Relaxed structures from a DFT study of interstitial Au in Si3N4 (P63/m)

They can include metastable forms and reference structures, such as a clean host or a free molecule. Learned potentials proposed many of the starting structures, and made any amorphous part.

A periodic cell (AuN96Si72, charge +1), relaxed in HSE06:
169
Lattice="0 -13.1593 0 11.3963 -6.5797 0 -3.7988 6.5797 11.6104" pbc="T T T"
N 8.604 -15.322 0.727
Si 5.397 -14.666 0.727
Si 10.002 -14.311 0.727
N 5.221 -12.95 0.726
N 1.371 -11.183 0.724
N 8.967 -11.206 0.727
Si -0.223 -10.504 0.724
Si 7.392 -10.501 0.727
N -0.027 -8.786 0.726
N 7.622 -8.79 0.726
N 4.808 -8.713 0.726
Si 1.558 -8.162 0.726
Si 9.208 -8.101 0.724
Si 6.288 -7.729 0.726
Au 3.798 -6.58 0.726
N 1.446 -6.388 0.726
N 8.998 -6.38 0.724
N 5.141 -4.639 0.726
Si 3.549 -3.849 0.726
N 1.025 -2.176 0.724
N 3.8 -2.164 0.726
Si 2.41 -1.135 0.724
N 10.375 -17.574 2.177
Si 7.808 -15.824 2.18
N 6.217 -15.14 2.177
N 2.385 -13.358 2.177
N 10.002 -13.365 2.177
Si 5.184 -12.01 2.18
Si 2.202 -11.637 2.178
Si 9.799 -11.645 2.18
N 3.802 -10.974 2.171
N 6.572 -10.974 2.177
Si 4.008 -9.274 2.2
N 2.404 -8.594 2.185
N 10.031 -8.547 2.177
N 6.239 -6.78 2.185
Si 1.361 -5.414 2.2
Si 8.976 -5.433 2.178
Si 6.026 -5.052 2.201
N -0.009 -4.386 2.171
N 2.751 -4.366 2.185
N 7.602 -4.379 2.171
Si 0.216 -2.669 2.178
N 8.613 -15.328 3.628
Si 5.39 -14.678 3.632
Si 10.015 -14.312 3.632
N 5.212 -12.955 3.628
N 1.372 -11.187 3.628
N 8.967 -11.196 3.628
Si -0.216 -10.491 3.629
Si 7.386 -10.489 3.632
N -0.006 -8.776 3.629
N 7.603 -8.777 3.629
N 4.816 -8.741 3.629
Si 1.581 -8.11 3.641
Si 9.193 -8.1 3.629
Si 6.232 -7.735 3.641
N 1.417 -6.38 3.629
N 9.001 -6.378 3.628
N 5.162 -4.618 3.629
Si 3.582 -3.894 3.641
N 1.022 -2.175 3.628
N 3.799 -2.187 3.629
Si 2.418 -1.148 3.629
Si 5.177 -12.007 5.08
Si 2.208 -11.637 5.078
N 3.799 -10.963 5.075
N 6.576 -10.984 5.079
Si 4.011 -9.25 5.087
N 2.426 -8.55 5.085
N -1.405 -6.783 5.079
N 6.19 -6.784 5.085
Si 1.38 -5.429 5.087
Si 8.973 -5.429 5.078
Si -1.591 -5.061 5.08
Si 6.004 -5.061 5.087
N 0.001 -4.389 5.075
N 2.779 -4.406 5.084
N 7.594 -4.387 5.075
Si 0.214 -2.674 5.078
Si 7.808 -2.672 5.08
N -1.37 -1.971 5.077
N 6.223 -1.972 5.079
N 2.391 -0.201 5.077
N -1.023 2.171 5.077
N 8.617 -15.334 6.529
N 5.204 -12.956 6.529
N 1.37 -11.189 6.528
N 8.97 -11.189 6.529
Si -0.214 -10.487 6.526
Si 7.385 -10.488 6.53
N -0.001 -8.773 6.531
N 4.818 -8.751 6.535
N 7.598 -8.774 6.531
Si 1.589 -8.101 6.536
Si 9.188 -8.102 6.526
Si -1.379 -7.732 6.53
Si 6.221 -7.733 6.536
N 1.408 -6.377 6.535
N 9.003 -6.378 6.528
N 5.169 -4.611 6.535
Si 3.586 -3.906 6.536
N 1.021 -2.173 6.528
N 3.798 -2.193 6.531
Si 5.389 -1.52 6.53
Si 2.421 -1.152 6.526
Si 5.175 -12.008 7.979
N 3.796 -10.966 7.986
N 6.576 -10.987 7.98
Si 4.01 -9.252 7.984
N 2.425 -8.552 7.986
N -1.407 -6.781 7.98
N 6.193 -6.783 7.986
Si 1.378 -5.427 7.984
Si -1.591 -5.058 7.979
Si 6.007 -5.061 7.984
N 0.001 -4.384 7.986
N 2.777 -4.404 7.985
N 7.598 -4.389 7.986
Si 0.213 -2.671 7.975
Si 7.811 -2.673 7.979
N -1.372 -1.97 7.978
N 6.227 -1.971 7.98
N 2.391 -0.203 7.978
Si -2.42 1.151 7.975
Si 2.206 1.52 7.975
N -1.02 2.172 7.978
Si 7.382 -10.492 9.43
N -0.001 -8.767 9.433
N 7.591 -8.776 9.433
N 4.814 -8.748 9.436
Si 1.59 -8.098 9.433
Si -1.382 -7.728 9.43
Si 6.217 -7.733 9.433
N 1.413 -6.376 9.436
N -2.427 -4.608 9.431
N 5.168 -4.616 9.436
Si 3.587 -3.909 9.433
N 1.017 -2.162 9.434
N 3.804 -2.197 9.433
Si -2.218 -1.53 9.421
Si 5.394 -1.52 9.43
Si 2.433 -1.155 9.421
N -2.382 0.199 9.433
N 5.203 0.202 9.431
N 1.363 1.962 9.433
Si -0.217 2.685 9.421
N -2.778 4.405 9.431
Si 5.178 -12.013 10.881
N 3.803 -10.959 10.89
N 6.576 -10.994 10.881
Si 4.01 -9.244 10.884
N 2.418 -8.56 10.887
N -1.414 -6.778 10.881
N 6.203 -6.785 10.887
Si 1.385 -5.431 10.884
Si -1.596 -5.058 10.881
Si 6 -5.065 10.884
N 0.003 -4.394 10.89
N 2.773 -4.394 10.887
N 7.588 -4.386 10.891
Si 0.209 -2.694 10.862
Si 7.814 -2.669 10.881
N -1.395 -2.014 10.877
N 6.232 -1.967 10.881
N 2.441 -0.201 10.877
Si -2.438 1.165 10.862
Si 2.228 1.528 10.862
N -1.048 2.214 10.877

A periodic cell (AuN96Si72, net moment 1 μB), relaxed in HSE06:
169
Lattice="0 -13.1593 0 11.3963 -6.5797 0 -3.7988 6.5797 11.6104" pbc="T T T"
N 8.618 -15.322 0.725
Si 5.391 -14.688 0.725
Si 10.023 -14.306 0.725
N 5.214 -12.963 0.725
N 1.37 -11.201 0.726
N 8.959 -11.194 0.725
Si -0.212 -10.493 0.725
Si 7.377 -10.485 0.725
N 4.885 -8.871 0.725
N -0.006 -8.781 0.725
N 7.606 -8.775 0.725
Si 1.587 -8.119 0.725
Si 9.192 -8.096 0.725
Si 6.237 -7.726 0.726
Au 3.798 -6.58 0.728
N 1.271 -6.376 0.725
N 9.015 -6.373 0.726
N 5.239 -4.493 0.726
Si 3.571 -3.896 0.725
N 1.01 -2.166 0.726
N 3.795 -2.185 0.725
Si 2.414 -1.151 0.726
N 10.383 -17.569 2.179
Si 7.817 -15.82 2.177
N 6.23 -15.125 2.181
N 2.385 -13.367 2.179
N 9.983 -13.361 2.181
Si 5.183 -12.02 2.177
Si 2.201 -11.646 2.18
Si 9.791 -11.639 2.177
N 3.797 -10.991 2.185
N 6.579 -10.993 2.181
Si 4.016 -9.287 2.185
N 2.399 -8.622 2.187
N 10.023 -8.542 2.179
N 6.267 -6.771 2.188
Si 1.345 -5.414 2.185
Si 8.985 -5.43 2.18
Si 6.034 -5.038 2.185
N -0.021 -4.374 2.185
N 7.619 -4.375 2.185
N 2.729 -4.347 2.187
Si 0.209 -2.663 2.18
N 8.616 -15.327 3.633
Si 5.393 -14.679 3.631
Si 10.015 -14.308 3.631
N 5.21 -12.958 3.632
N 1.367 -11.196 3.633
N 8.965 -11.194 3.633
Si -0.214 -10.488 3.63
Si 7.383 -10.491 3.631
N -0.007 -8.773 3.633
N 7.6 -8.779 3.633
N 4.819 -8.747 3.623
Si 1.585 -8.111 3.631
Si 9.189 -8.101 3.63
Si 6.231 -7.731 3.631
N 1.411 -6.381 3.622
N 9.012 -6.377 3.633
N 5.164 -4.612 3.622
Si 3.579 -3.897 3.631
N 1.016 -2.166 3.633
N 3.802 -2.188 3.633
Si 2.42 -1.151 3.63
Si 5.175 -12.007 5.081
Si 2.208 -11.639 5.081
N 3.798 -10.963 5.079
N 6.575 -10.986 5.082
Si 4.012 -9.249 5.079
N 2.426 -8.549 5.081
N -1.405 -6.781 5.082
N 6.189 -6.784 5.081
Si 1.38 -5.431 5.079
Si 8.975 -5.428 5.081
Si -1.59 -5.059 5.081
Si 6.003 -5.06 5.079
N 0.002 -4.388 5.079
N 2.779 -4.408 5.081
N 7.594 -4.388 5.079
Si 0.213 -2.673 5.081
Si 7.81 -2.674 5.081
N -1.373 -1.974 5.081
N 6.226 -1.973 5.082
N 2.395 -0.202 5.081
N -1.023 2.175 5.081
N 8.618 -15.333 6.531
N 5.204 -12.957 6.531
N 1.37 -11.191 6.532
N 8.969 -11.189 6.531
Si -0.214 -10.487 6.53
Si 7.384 -10.487 6.531
N 0 -8.774 6.531
N 4.818 -8.752 6.53
N 7.597 -8.773 6.531
Si 1.59 -8.101 6.531
Si 9.188 -8.101 6.53
Si -1.378 -7.732 6.531
Si 6.22 -7.732 6.531
N 1.407 -6.377 6.53
N 9.005 -6.378 6.532
N 5.169 -4.611 6.53
Si 3.585 -3.907 6.531
N 1.019 -2.171 6.532
N 3.798 -2.194 6.531
Si 5.389 -1.522 6.531
Si 2.421 -1.152 6.53
Si 5.176 -12.008 7.981
N 3.795 -10.968 7.983
N 6.575 -10.985 7.98
Si 4.011 -9.254 7.98
N 2.427 -8.552 7.98
N -1.404 -6.782 7.98
N 6.192 -6.781 7.98
Si 1.376 -5.428 7.98
Si -1.591 -5.059 7.981
Si 6.007 -5.059 7.98
N 0 -4.383 7.983
N 2.776 -4.406 7.98
N 7.6 -4.388 7.983
Si 0.214 -2.669 7.983
Si 7.81 -2.673 7.981
N -1.372 -1.969 7.981
N 6.224 -1.973 7.98
N 2.39 -0.204 7.981
Si -2.419 1.149 7.983
Si 2.204 1.519 7.983
N -1.019 2.172 7.981
Si 7.383 -10.488 9.431
N 0.003 -8.768 9.428
N 7.591 -8.773 9.428
N 4.817 -8.748 9.428
Si 1.594 -8.1 9.43
Si -1.379 -7.731 9.431
Si 6.216 -7.729 9.43
N 1.411 -6.379 9.428
N -2.432 -4.617 9.429
N 5.166 -4.614 9.428
Si 3.584 -3.912 9.43
N 1.021 -2.167 9.439
N 3.801 -2.199 9.428
Si -2.214 -1.532 9.43
Si 5.39 -1.521 9.431
Si 2.432 -1.152 9.431
N -2.388 0.199 9.439
N 5.213 0.202 9.429
N 1.366 1.968 9.439
Si -0.22 2.682 9.43
N -2.783 4.413 9.429
Si 5.186 -12.01 10.882
N 3.82 -10.955 10.876
N 6.584 -10.99 10.883
Si 4.018 -9.241 10.884
N 2.431 -8.545 10.881
N -1.413 -6.788 10.883
N 6.184 -6.782 10.881
Si 1.384 -5.44 10.884
Si -1.598 -5.067 10.882
Si 5.993 -5.059 10.884
N -0.001 -4.411 10.876
N 2.78 -4.413 10.88
N 7.576 -4.374 10.876
Si 0.217 -2.707 10.876
Si 7.807 -2.663 10.882
N -1.399 -2.042 10.874
N 6.224 -1.963 10.883
N 2.467 -0.191 10.874
Si -2.454 1.165 10.876
Si 2.235 1.541 10.876
N -1.069 2.232 10.874

A periodic cell (AuN96Si72, charge -1), relaxed in HSE06:
169
Lattice="0 -13.1593 0 11.3963 -6.5797 0 -3.7988 6.5797 11.6104" pbc="T T T"
N 8.603 -15.339 0.725
Si 5.396 -14.663 0.722
Si 9.999 -14.313 0.722
N 5.205 -12.941 0.725
N 1.355 -11.205 0.718
N 8.981 -11.197 0.725
Si -0.23 -10.503 0.728
Si 7.394 -10.501 0.722
N -0.037 -8.789 0.706
N 4.897 -8.844 0.704
N 7.629 -8.795 0.706
Si 1.553 -8.127 0.726
Si 9.209 -8.106 0.728
Si 6.26 -7.75 0.726
N 1.287 -6.399 0.704
N 9.025 -6.382 0.717
N 5.209 -4.496 0.704
Si 3.579 -3.862 0.726
N 1.013 -2.151 0.718
N 3.8 -2.154 0.706
Si 2.414 -1.13 0.728
N 10.355 -17.579 2.178
Si 7.792 -15.846 2.176
N 6.228 -15.1 2.176
N 9.961 -13.373 2.176
N 2.389 -13.339 2.178
Si 5.171 -11.986 2.176
Si 2.214 -11.602 2.178
Si 9.825 -11.646 2.176
N 6.6 -11.005 2.176
N 3.804 -10.938 2.177
Si 4.009 -9.189 2.177
N 2.287 -8.753 2.177
N 10.044 -8.559 2.178
N 6.437 -6.802 2.178
Au 3.798 -6.58 2.176
Si 1.43 -5.457 2.177
Si 8.939 -5.44 2.178
Si 5.951 -5.092 2.177
N 0.019 -4.405 2.177
N 7.569 -4.394 2.177
N 2.671 -4.185 2.178
Si 0.239 -2.696 2.178
N 8.603 -15.339 3.627
Si 5.396 -14.663 3.629
Si 9.999 -14.313 3.629
N 5.205 -12.941 3.627
N 1.355 -11.205 3.638
N 8.981 -11.197 3.627
Si -0.23 -10.503 3.628
Si 7.394 -10.502 3.629
N -0.037 -8.789 3.648
N 7.629 -8.795 3.648
Si 1.553 -8.127 3.629
Si 9.209 -8.106 3.628
Si 6.261 -7.75 3.629
N 9.025 -6.382 3.638
Si 3.579 -3.862 3.629
N 1.013 -2.151 3.638
N 3.801 -2.154 3.648
Si 2.414 -1.13 3.628
N 4.896 -8.843 3.651
N 1.288 -6.399 3.65
N 5.208 -4.497 3.651
Si 5.174 -12.007 5.08
Si 2.198 -11.639 5.084
N 3.791 -10.973 5.092
N 6.588 -11.005 5.085
Si 4.021 -9.264 5.075
N 2.431 -8.552 5.07
N -1.43 -6.783 5.085
N 6.19 -6.777 5.07
Si 1.361 -5.431 5.075
Si 8.979 -5.435 5.084
Si -1.591 -5.058 5.08
Si 6.011 -5.044 5.075
N -0.004 -4.377 5.092
N 2.772 -4.409 5.07
N 7.606 -4.388 5.092
Si 0.216 -2.665 5.085
Si 7.809 -2.673 5.08
N -1.367 -1.967 5.091
N 6.234 -1.95 5.085
N 2.385 -0.199 5.091
N -1.022 2.166 5.091
N 8.62 -15.337 6.533
N 5.198 -12.956 6.533
N 1.367 -11.187 6.538
N 8.971 -11.184 6.533
Si -0.216 -10.484 6.535
Si 7.384 -10.488 6.531
N 0.002 -8.77 6.533
N 4.816 -8.752 6.531
N 7.592 -8.772 6.533
Si 1.596 -8.099 6.524
Si 9.185 -8.103 6.535
Si -1.38 -7.731 6.531
Si 6.214 -7.727 6.524
N 1.407 -6.375 6.531
N 9.003 -6.38 6.538
N 5.17 -4.611 6.531
Si 3.583 -3.913 6.524
N 1.022 -2.171 6.538
N 3.799 -2.197 6.533
Si 5.389 -1.519 6.53
Si 2.423 -1.152 6.535
Si 5.173 -12.007 7.982
N 3.796 -10.965 7.982
N 6.575 -10.986 7.981
Si 4.011 -9.252 7.981
N 2.428 -8.547 7.979
N -1.407 -6.781 7.981
N 6.186 -6.782 7.979
Si 1.376 -5.428 7.98
Si -1.591 -5.057 7.982
Si 6.005 -5.058 7.981
N 0 -4.385 7.982
N 2.779 -4.41 7.979
N 7.597 -4.388 7.982
Si 0.213 -2.671 7.985
Si 7.81 -2.674 7.982
N -1.373 -1.97 7.987
N 6.225 -1.971 7.981
N 2.391 -0.202 7.987
Si -2.422 1.151 7.985
Si 2.205 1.521 7.985
N -1.022 2.173 7.987
Si 7.382 -10.484 9.432
N 0 -8.777 9.432
N 4.82 -8.757 9.429
N 7.599 -8.77 9.432
Si 1.59 -8.098 9.43
Si -1.376 -7.731 9.432
Si 6.217 -7.732 9.43
N 1.399 -6.376 9.429
N -2.431 -4.607 9.428
N 5.172 -4.604 9.429
Si 3.586 -3.908 9.43
N 1.017 -2.171 9.434
N 3.794 -2.192 9.432
Si -2.203 -1.52 9.442
Si 5.387 -1.523 9.432
Si 2.416 -1.147 9.442
N -2.391 0.204 9.434
N 5.203 0.2 9.428
N 1.37 1.968 9.434
Si -0.217 2.667 9.442
N -2.776 4.408 9.428
Si 5.18 -12.014 10.882
N 3.807 -10.968 10.872
N 6.576 -10.993 10.876
Si 4.01 -9.253 10.883
N 2.435 -8.53 10.877
N -1.414 -6.778 10.876
N 6.168 -6.784 10.877
Si 1.376 -5.427 10.883
Si -1.6 -5.059 10.882
Si 6.007 -5.059 10.883
N -0.008 -4.393 10.872
N 2.789 -4.425 10.877
N 7.594 -4.377 10.873
Si 0.222 -2.684 10.89
Si 7.813 -2.665 10.882
N -1.368 -1.973 10.896
N 6.231 -1.967 10.876
N 2.391 -0.197 10.896
Si -2.438 1.149 10.89
Si 2.212 1.536 10.89
N -1.027 2.17 10.895

A periodic cell (AuN96Si72, charge +1), relaxed in DD-r2SCAN (24.8% exact exchange):
169
Lattice="0 -13.1054 0 11.3496 -6.5527 0 -3.7832 6.5527 11.5686" pbc="T T T"
N 8.566 -15.26 0.725
Si 5.375 -14.603 0.725
Si 9.958 -14.254 0.725
N 5.199 -12.894 0.724
N 8.932 -11.162 0.725
N 1.367 -11.139 0.723
Si -0.22 -10.463 0.722
Si 7.364 -10.459 0.725
N -0.029 -8.751 0.724
N 7.592 -8.755 0.724
N 4.789 -8.684 0.724
Si 1.546 -8.125 0.724
Si 9.17 -8.065 0.722
Si 6.262 -7.703 0.724
Au 3.783 -6.553 0.724
N 1.434 -6.36 0.724
N 8.962 -6.351 0.722
N 5.124 -4.616 0.724
Si 3.539 -3.83 0.724
N 1.018 -2.168 0.723
N 3.785 -2.153 0.724
Si 2.398 -1.131 0.722
N 10.335 -17.501 2.171
Si 7.774 -15.758 2.173
N 6.189 -15.076 2.17
N 2.375 -13.306 2.171
N 9.96 -13.312 2.17
Si 5.165 -11.96 2.173
Si 2.194 -11.593 2.171
Si 9.759 -11.599 2.173
N 3.786 -10.93 2.164
N 6.548 -10.929 2.17
Si 3.989 -9.237 2.192
N 2.393 -8.555 2.176
N 9.988 -8.51 2.171
N 6.211 -6.755 2.176
Si 1.355 -5.389 2.192
Si 8.942 -5.409 2.171
Si 6.004 -5.032 2.192
N -0.01 -4.367 2.164
N 7.571 -4.361 2.164
N 2.743 -4.349 2.176
Si 0.212 -2.657 2.171
N 8.576 -15.266 3.616
Si 5.366 -14.615 3.619
Si 9.973 -14.256 3.619
N 5.19 -12.9 3.615
N 8.932 -11.151 3.615
N 1.368 -11.142 3.616
Si -0.212 -10.449 3.617
Si 7.358 -10.446 3.619
N -0.006 -8.74 3.616
N 4.793 -8.707 3.615
N 7.571 -8.74 3.616
Si 1.574 -8.074 3.628
Si 9.153 -8.064 3.617
Si 6.204 -7.705 3.628
N 1.412 -6.351 3.615
N 8.964 -6.349 3.616
N 5.143 -4.6 3.615
Si 3.57 -3.88 3.628
N 1.015 -2.167 3.616
N 3.783 -2.179 3.616
Si 2.406 -1.146 3.617
Si 5.158 -11.955 5.063
Si 2.2 -11.592 5.061
N 3.784 -10.918 5.058
N 6.551 -10.938 5.062
Si 3.991 -9.211 5.069
N 2.413 -8.513 5.066
N -1.399 -6.758 5.062
N 6.165 -6.758 5.066
Si 1.376 -5.405 5.069
Si 8.938 -5.404 5.061
Si -1.584 -5.043 5.063
Si 5.98 -5.043 5.069
N 0.001 -4.371 5.058
N 2.769 -4.387 5.066
N 7.562 -4.369 5.058
Si 0.21 -2.662 5.061
Si 7.773 -2.661 5.063
N -1.367 -1.962 5.06
N 6.196 -1.963 5.062
N 2.382 -0.202 5.06
N -1.017 2.164 5.06
N 8.58 -15.272 6.507
N 5.182 -12.9 6.506
N 1.367 -11.144 6.506
N 8.935 -11.144 6.507
Si -0.211 -10.444 6.503
Si 7.357 -10.445 6.508
N -0.001 -8.737 6.508
N 4.796 -8.717 6.512
N 7.566 -8.738 6.508
Si 1.581 -8.065 6.513
Si 9.149 -8.066 6.503
Si -1.375 -7.702 6.508
Si 6.193 -7.703 6.513
N 1.402 -6.349 6.512
N 8.966 -6.349 6.506
N 5.15 -4.593 6.512
Si 3.573 -3.89 6.513
N 1.014 -2.165 6.506
N 3.783 -2.184 6.508
Si 5.366 -1.511 6.508
Si 2.409 -1.149 6.504
Si 0.209 -2.659 7.948
Si -2.408 1.148 7.948
Si 2.197 1.511 7.948
Si 5.156 -11.957 7.951
N 3.78 -10.921 7.958
N 6.551 -10.941 7.952
Si 3.99 -9.214 7.956
N 2.412 -8.516 7.957
N -1.402 -6.756 7.952
N 6.168 -6.758 7.957
Si 1.374 -5.402 7.956
Si -1.584 -5.04 7.951
Si 5.983 -5.042 7.956
N 0.001 -4.366 7.958
N 2.767 -4.385 7.957
N 7.567 -4.371 7.958
Si 7.776 -2.662 7.951
N -1.369 -1.96 7.951
N 6.198 -1.962 7.952
N 2.381 -0.205 7.951
N -1.014 2.165 7.951
Si 7.355 -10.449 9.396
N -0.001 -8.731 9.4
N 4.793 -8.713 9.402
N 7.561 -8.74 9.4
Si 1.583 -8.063 9.399
Si -1.378 -7.699 9.396
Si 6.19 -7.703 9.399
N 1.406 -6.348 9.402
N -2.415 -4.59 9.398
N 5.148 -4.598 9.402
Si 3.575 -3.893 9.399
N 1.01 -2.155 9.401
N 3.787 -2.187 9.4
Si -2.209 -1.521 9.389
Si 5.37 -1.511 9.396
Si 2.42 -1.152 9.389
N -2.372 0.202 9.401
N 5.181 0.204 9.397
N 1.36 1.953 9.401
Si -0.214 2.673 9.389
N -2.768 4.385 9.398
Si 5.159 -11.961 10.843
N 6.552 -10.948 10.843
Si 3.991 -9.205 10.845
N 2.406 -8.523 10.848
N -1.409 -6.753 10.843
N 6.177 -6.759 10.848
Si 1.381 -5.407 10.845
Si -1.589 -5.04 10.843
Si 5.975 -5.046 10.845
N 2.764 -4.376 10.848
Si 0.206 -2.685 10.825
Si 7.778 -2.657 10.843
N -1.39 -2.002 10.841
N 6.204 -1.957 10.843
N 2.428 -0.202 10.841
Si -2.429 1.163 10.825
Si 2.221 1.521 10.825
N -1.04 2.204 10.841
N 3.788 -10.914 10.852
N 0.003 -4.377 10.852
N 7.556 -4.367 10.852

A periodic cell (AuN96Si72, net moment 1 μB), relaxed in DD-r2SCAN (24.8% exact exchange):
169
Lattice="0 -13.1054 0 11.3496 -6.5527 0 -3.7832 6.5527 11.5686" pbc="T T T"
N 8.58 -15.26 0.723
Si 5.368 -14.624 0.723
Si 9.98 -14.249 0.723
N 5.193 -12.907 0.723
N 1.366 -11.157 0.724
N 8.924 -11.15 0.723
Si -0.208 -10.451 0.724
Si 7.349 -10.443 0.723
N 4.861 -8.834 0.724
N -0.008 -8.745 0.723
N 7.576 -8.74 0.723
Si 1.577 -8.083 0.723
Si 9.154 -8.06 0.724
Si 6.21 -7.697 0.724
Au 3.783 -6.553 0.725
N 1.268 -6.346 0.723
N 8.978 -6.344 0.724
N 5.219 -4.478 0.724
Si 3.56 -3.878 0.723
N 1.004 -2.158 0.724
N 3.78 -2.174 0.723
Si 2.402 -1.148 0.724
N 10.343 -17.496 2.172
Si 7.782 -15.754 2.17
N 6.202 -15.062 2.173
N 2.375 -13.315 2.172
N 9.942 -13.309 2.173
Si 5.163 -11.969 2.17
Si 2.192 -11.602 2.173
Si 9.751 -11.594 2.17
N 3.781 -10.947 2.178
N 6.553 -10.946 2.173
Si 3.996 -9.251 2.178
N 2.387 -8.586 2.179
N 9.979 -8.506 2.172
N 6.241 -6.745 2.179
Si 1.339 -5.389 2.178
Si 8.95 -5.406 2.173
Si 6.012 -5.019 2.178
N -0.022 -4.355 2.178
N 7.589 -4.357 2.178
N 2.72 -4.328 2.179
Si 0.205 -2.651 2.173
N 8.579 -15.265 3.62
Si 5.37 -14.617 3.619
Si 9.972 -14.252 3.619
N 5.189 -12.903 3.62
N 1.364 -11.151 3.621
N 8.93 -11.148 3.62
Si -0.211 -10.445 3.618
Si 7.355 -10.448 3.619
N -0.007 -8.737 3.62
N 4.797 -8.712 3.609
N 7.568 -8.742 3.62
Si 1.578 -8.075 3.617
Si 9.15 -8.065 3.618
Si 6.204 -7.701 3.617
N 1.405 -6.352 3.609
N 8.975 -6.348 3.621
N 5.145 -4.595 3.609
Si 3.566 -3.882 3.617
N 1.009 -2.159 3.621
N 3.786 -2.179 3.62
Si 2.408 -1.148 3.618
Si 5.156 -11.956 5.063
Si 2.199 -11.594 5.064
N 3.783 -10.918 5.061
N 6.55 -10.939 5.064
Si 3.993 -9.21 5.06
N 2.414 -8.512 5.062
N -1.4 -6.756 5.064
N 6.163 -6.758 5.062
Si 1.376 -5.406 5.06
Si 8.939 -5.403 5.064
Si -1.583 -5.04 5.063
Si 5.978 -5.042 5.06
N 0.002 -4.37 5.061
N 2.77 -4.388 5.062
N 7.563 -4.37 5.061
Si 0.209 -2.661 5.064
Si 7.775 -2.662 5.063
N -1.37 -1.964 5.064
N 6.198 -1.963 5.064
N 2.385 -0.204 5.064
N -1.017 2.167 5.064
N 8.58 -15.272 6.508
N 5.182 -12.901 6.508
N 1.366 -11.146 6.509
N 8.934 -11.144 6.508
Si -0.211 -10.444 6.507
Si 7.356 -10.444 6.508
N 0 -8.738 6.508
N 4.796 -8.717 6.506
N 7.566 -8.737 6.508
Si 1.583 -8.065 6.508
Si 9.149 -8.065 6.507
Si -1.374 -7.702 6.508
Si 6.192 -7.702 6.508
N 1.401 -6.349 6.506
N 8.968 -6.349 6.509
N 5.15 -4.593 6.506
Si 3.573 -3.892 6.508
N 1.013 -2.164 6.509
N 3.782 -2.185 6.508
Si 5.365 -1.513 6.508
Si 2.409 -1.149 6.507
Si 5.156 -11.956 7.953
N 3.78 -10.923 7.955
N 6.55 -10.938 7.952
Si 3.992 -9.215 7.952
N 2.415 -8.516 7.951
N -1.398 -6.757 7.952
N 6.167 -6.756 7.951
Si 1.372 -5.403 7.952
Si -1.584 -5.041 7.953
Si 5.983 -5.04 7.952
N -0.001 -4.365 7.955
N 2.766 -4.387 7.951
N 7.568 -4.37 7.955
Si 0.21 -2.657 7.955
Si 7.775 -2.661 7.953
N -1.369 -1.959 7.953
N 6.196 -1.964 7.952
N 2.38 -0.205 7.953
Si -2.407 1.146 7.955
Si 2.195 1.511 7.955
N -1.013 2.164 7.953
Si 7.356 -10.446 9.398
N 0.002 -8.732 9.395
N 4.795 -8.713 9.395
N 7.56 -8.737 9.395
Si 1.587 -8.064 9.397
Si -1.375 -7.701 9.398
Si 6.189 -7.699 9.397
N 1.405 -6.35 9.394
N -2.42 -4.599 9.396
N 5.146 -4.596 9.394
Si 3.572 -3.896 9.397
N 1.014 -2.159 9.407
N 3.785 -2.19 9.395
Si -2.206 -1.523 9.398
Si 5.367 -1.512 9.398
Si 2.42 -1.148 9.398
N -2.378 0.201 9.406
N 5.191 0.204 9.396
N 1.362 1.958 9.407
Si -0.217 2.67 9.398
N -2.774 4.394 9.396
Si 5.167 -11.958 10.843
N 3.805 -10.909 10.838
N 6.559 -10.943 10.844
Si 3.999 -9.202 10.845
N 2.419 -8.509 10.842
N -1.408 -6.763 10.844
N 6.158 -6.756 10.842
Si 1.38 -5.416 10.845
Si -1.591 -5.049 10.843
Si 5.968 -5.041 10.845
N -0.002 -4.394 10.838
N 2.77 -4.394 10.842
N 7.544 -4.355 10.838
Si 0.213 -2.698 10.838
Si 7.771 -2.651 10.843
N -1.396 -2.033 10.836
N 6.196 -1.953 10.844
N 2.457 -0.192 10.837
Si -2.444 1.164 10.838
Si 2.229 1.534 10.838
N -1.063 2.224 10.836
